Relaxed structures: In0.875Ga0.125As/In0.125Al0.25Ga0.625As0.0625P0.0625Sb0.875 on InP(001)

Each layer is strained to the substrate's lattice, and an alloy is one quasirandom cell.

Bulk In0.125Al0.25Ga0.625As0.0625P0.0625Sb0.875, strained in its (001) plane (4 Al, 1 As, 10 Ga, 2 In, 1 P and 14 Sb atoms), relaxed in r2SCAN+rVV10:
32
Lattice="8.3226 0 0 0 8.3226 0 0 0 12.6024" pbc="T T T"
Ga 0.037 4.164 0.777
In 4.128 4.168 0.787
Ga 4.282 8.271 0.909
Ga 8.212 8.299 0.901
P 6.262 8.206 2.291
Sb 6.344 4.269 2.382
Sb 2.07 8.301 2.397
Sb 1.986 4.181 2.496
In 6.255 1.924 3.814
Al 6.353 6.414 3.897
Ga 2.064 2.05 3.97
Ga 1.971 6.276 4.06
Sb 4.189 6.283 5.465
As 8.286 6.289 5.487
Sb 0.045 2.062 5.573
Sb 4.113 2.066 5.551
Ga 0.002 4.284 6.993
Ga 0.013 8.219 7.008
Al 4.159 4.198 7.078
Ga 4.139 8.309 7.106
Sb 6.271 4.179 8.624
Sb 2.039 8.296 8.634
Sb 6.276 8.308 8.596
Sb 2.054 4.193 8.679
Ga 2.034 2.036 10.236
Al 6.28 2.066 10.195
Al 6.274 6.256 10.215
Ga 2.054 6.287 10.26
Sb 4.174 1.948 11.774
Sb 4.172 6.344 11.753
Sb 8.303 2.043 11.874
Sb -0.001 6.265 11.855

A superlattice of the two layers (5 Al, 26 As, 18 Ga, 25 In, 2 P and 20 Sb atoms), relaxed in r2SCAN:
96
Lattice="8.3226 0 0 0 8.3226 0 0 0 37.4753" pbc="T T T"
In 8.29 4.28 0.634
Ga 4.166 4.212 0.735
In 0.013 8.23 0.743
In 4.131 8.307 0.81
As 2.139 4.202 2.162
As 6.159 4.194 2.181
As 6.255 8.312 2.304
As 2.051 8.306 2.356
In 2.068 2.138 3.832
In 6.245 2.119 3.803
In 6.221 6.221 3.842
In 2.091 6.202 3.864
As 4.177 2.092 5.402
As 8.298 2.1 5.424
As 4.165 6.237 5.425
As 8.309 6.227 5.406
In 4.189 4.167 6.988
In 8.291 4.178 7.005
In 4.183 8.321 6.986
In 8.292 8.308 7.001
As 2.092 0.006 8.539
As 2.087 4.157 8.509
As 6.232 4.254 8.613
As 6.22 8.225 8.644
In 2.113 2.101 10.095
In 6.218 2.099 10.099
In 2.108 6.222 10.087
Ga 6.218 6.213 10.101
As 8.231 6.216 11.518
As 0.007 2.097 11.608
As 4.254 6.138 11.624
As 4.164 2.18 11.716
In 4.195 8.299 13.133
In 8.3 8.298 13.089
In 0.002 4.177 13.168
Ga 4.177 4.176 13.159
As 6.148 4.152 14.643
As 2.066 8.314 14.632
As 2.191 4.166 14.655
As 6.27 8.321 14.696
In 2.098 2.04 16.247
In 6.258 6.228 16.229
In 2.085 6.274 16.226
In 6.239 2.082 16.251
As 0.011 6.235 17.828
As 4.174 6.362 17.778
As 4.181 1.933 17.852
As 8.319 2.058 17.853
Ga 0.031 4.157 19.164
In 4.14 4.181 19.192
Ga 4.282 8.262 19.319
Ga 8.229 8.291 19.252
P 6.282 8.198 20.67
Sb 6.353 4.265 20.786
Sb 2.065 8.297 20.793
Sb 1.982 4.181 20.888
In 6.262 1.912 22.199
Al 6.363 6.414 22.289
Ga 2.061 2.051 22.361
Ga 1.966 6.274 22.452
Sb 4.117 2.065 23.937
Sb 4.192 6.283 23.853
As 8.286 6.285 23.886
Sb 0.044 2.06 23.966
Ga 0 4.279 25.388
Ga 0.014 8.217 25.401
Al 4.162 4.197 25.468
Ga 4.145 8.31 25.496
Sb 6.271 4.179 27.022
Sb 2.042 8.293 27.022
Sb 6.279 8.308 26.991
Sb 2.054 4.189 27.07
Ga 2.031 2.031 28.628
Al 6.28 2.065 28.592
Ga 2.053 6.286 28.65
Al 6.279 6.259 28.612
Sb 4.171 6.342 30.139
Sb 4.171 1.945 30.161
Sb 8.303 2.035 30.273
Sb 0.003 6.275 30.258
Ga 0.036 4.163 31.767
In 4.125 4.165 31.772
Ga 4.279 8.268 31.897
Ga 8.215 8.303 31.93
P 6.238 8.21 33.299
Sb 6.338 4.271 33.365
Sb 2.097 8.308 33.419
Sb 1.985 4.187 33.483
In 6.213 1.937 34.814
Al 6.325 6.406 34.896
Ga 2.093 2.076 34.981
Ga 1.979 6.267 35.07
As 8.265 6.314 36.429
Sb 0.036 2.041 36.517
Sb 4.186 6.209 36.498
Sb 4.112 2.152 36.603
